Relaxed surfaces of Al2MgSiN4 (Pmn21)

Miller indices refer to the conventional cell with roughly a = 6.3 Å, b = 5.4 Å, c = 5.0 Å. A slab's termination, or an adsorbate's site, needn't be the most stable one. Unless it was free, the lattice is the bulk crystal's, which may come from another functional.

A (100) slab (16 Al, 8 Mg, 32 N and 8 Si atoms), relaxed in r2SCAN:
64
Lattice="4.975 0 0 0 10.6512 0 0 0 26.9826" pbc="T T F"
Al 2.298 7.147 7.285
Al 0.052 8.555 7.421
N 3.24 8.704 7.428
N 3.246 5.529 7.721
N 0.755 3.96 8.629
Mg 0.093 0.923 8.702
Mg 0.111 5.889 8.663
N 0.801 9.587 8.729
Si 2.574 9.722 8.748
N 3.033 0.699 8.778
Si 2.342 4.401 8.795
N 2.35 6.184 8.935
N 3.159 3.542 10.026
Al 2.544 1.73 10.227
N 3.088 8.886 10.213
Al 0.05 3.477 10.252
Al 4.963 8.908 10.36
N 0.665 1.734 10.504
N 0.509 7.104 10.499
Al 2.414 7.195 10.489
N 0.404 4.543 11.846
Si 0.01 0.957 11.909
N 3.246 1.142 11.902
Mg 2.542 4.425 11.856
Si 4.927 6.253 11.913
N 0.429 9.892 11.931
Mg 2.553 9.858 11.937
N 3.183 6.374 11.964
N 0.619 1.788 13.315
N 0.6 7.076 13.313
Al 4.968 3.563 13.435
Al 2.5 1.794 13.493
Al 2.481 7.088 13.548
Al 0.012 8.857 13.49
N 3.087 3.575 13.669
N 3.106 8.863 13.668
Mg 0.066 0.793 15.045
N 0.695 4.277 15.019
N 2.916 0.759 15.051
Si 2.439 4.398 15.07
N 2.892 6.108 15.137
Mg 0.055 6.226 15.126
N 0.759 9.51 15.081
Si 2.497 9.694 15.074
N 2.997 3.548 16.484
Al 4.902 3.456 16.493
N 3.152 8.917 16.478
Al 2.476 1.743 16.622
Al 2.538 7.174 16.731
N 0.6 1.765 16.769
Al 0.056 8.921 16.756
N 0.672 7.109 16.956
N 4.837 4.467 18.048
Si 0.087 0.929 18.234
Si 4.829 6.251 18.188
N 0.545 9.952 18.204
N 3.288 1.064 18.253
Mg 2.599 4.762 18.32
Mg 2.581 9.728 18.281
N 3.243 6.692 18.354
N 0.759 5.122 19.262
N 0.752 1.947 19.555
Al 2.539 2.096 19.562
Al 4.786 3.505 19.698

A (100) slab (12 Al, 6 Mg, 24 N and 6 Si atoms), relaxed in r2SCAN with the first 23 atoms held:
48
Lattice="4.975 0 0 0 5.3256 0 0 0 31.8854" pbc="T T F"
Al 2.485 1.77 11.892
Al 4.973 3.556 11.911
N 0.602 1.781 12.081
Si 4.957 0.954 13.482
N 3.213 1.084 13.482
Mg 2.533 4.465 13.482
N 0.411 4.569 13.482
N 0.602 1.781 14.883
Al 2.485 1.77 15.072
Al 4.973 3.556 15.054
N 3.09 3.545 15.242
N 2.898 0.757 16.643
Mg 0.045 0.86 16.643
N 0.726 4.241 16.643
Si 2.469 4.372 16.643
N 3.09 3.545 18.044
Al 2.485 1.77 18.215
Al 4.973 3.556 18.233
N 0.602 1.781 18.403
Si 4.957 0.954 19.804
N 3.213 1.084 19.804
Mg 2.533 4.465 19.804
N 0.411 4.569 19.804
Mg 2.481 4.496 7.134
N 3.22 1.047 7.185
N 0.465 4.556 7.211
Si 4.813 0.741 7.464
N 0.623 1.797 8.536
Al 2.496 1.773 8.714
Al 4.966 3.55 8.7
N 3.085 3.547 8.894
N 2.895 0.761 10.318
Mg 0.055 0.855 10.345
N 0.72 4.231 10.319
Si 2.466 4.37 10.307
N 3.09 3.545 11.715
N 0.596 1.771 21.218
Al 2.481 1.775 21.385
Al 4.973 3.552 21.365
N 3.088 3.554 21.569
Mg 0.036 0.83 23.045
N 2.908 0.765 22.969
N 0.735 4.247 22.96
Si 2.48 4.385 22.993
Al 2.348 1.888 24.373
Al 4.91 3.349 24.37
N 3.12 3.552 24.372
N 0.622 1.767 24.752
